Relaxed surfaces of Zr3C2Au2 (R-3m)

Miller indices refer to the conventional cell with roughly a = 3.3 Å, c = 35.1 Å. A slab's termination, or an adsorbate's site, needn't be the most stable one. Unless it was free, the lattice is the bulk crystal's, which may come from another functional.

A (0001) slab with F added as an adsorbate (Au8C8FZr12), relaxed in r2SCAN with the first 16 atoms held:
29
Lattice="6.7441 0 0 -3.3721 5.8406 0 0 0 24.4554" pbc="T T F"
Au 0 0 6.297
Au 3.372 0 6.297
Au -1.686 2.92 6.297
Au 1.686 2.92 6.297
Zr 0 1.947 8.412
Zr 3.372 1.947 8.412
Zr -1.686 4.867 8.412
Zr 1.686 4.867 8.412
C 1.686 0.973 9.564
C 5.058 0.973 9.564
C 0 3.894 9.564
C 3.372 3.894 9.564
Zr 0 0 10.978
Zr 3.372 0 10.978
Zr -1.686 2.92 10.978
Zr 1.686 2.92 10.978
C -0.001 1.946 12.393
C 3.373 1.946 12.393
C -1.686 4.867 12.381
C 1.686 4.868 12.393
Zr 1.686 0.977 13.545
Zr 0.003 3.892 13.545
Zr 3.37 3.892 13.545
Zr 5.059 0.974 13.621
Au 1.686 2.92 15.642
Au -1.685 3.014 15.646
Au -3.291 5.795 15.646
Au -0.079 5.795 15.645
F -1.689 4.866 17.199

A (0001) slab with F added as an adsorbate (Au8C8FZr12), relaxed in r2SCAN with the first 16 atoms held:
29
Lattice="6.7441 0 0 -3.3721 5.8406 0 0 0 24.4554" pbc="T T F"
Au 0 0 6.297
Au 3.372 0 6.297
Au -1.686 2.92 6.297
Au 1.686 2.92 6.297
Zr 0 1.947 8.412
Zr 3.372 1.947 8.412
Zr -1.686 4.867 8.412
Zr 1.686 4.867 8.412
C 1.686 0.973 9.564
C 5.058 0.973 9.564
C 0 3.894 9.564
C 3.372 3.894 9.564
Zr 0 0 10.978
Zr 3.372 0 10.978
Zr -1.686 2.92 10.978
Zr 1.686 2.92 10.978
C -0.007 1.951 12.39
C 3.379 1.951 12.39
C -1.686 4.859 12.39
C 1.686 4.867 12.392
Zr 1.686 0.973 13.513
Zr 5.058 0.953 13.581
Zr 0.018 3.904 13.581
Zr 3.354 3.904 13.581
Au 0.109 0.063 15.647
Au 3.263 0.063 15.645
Au 1.686 2.795 15.645
Au 5.057 2.92 15.661
F 1.691 0.976 17.261
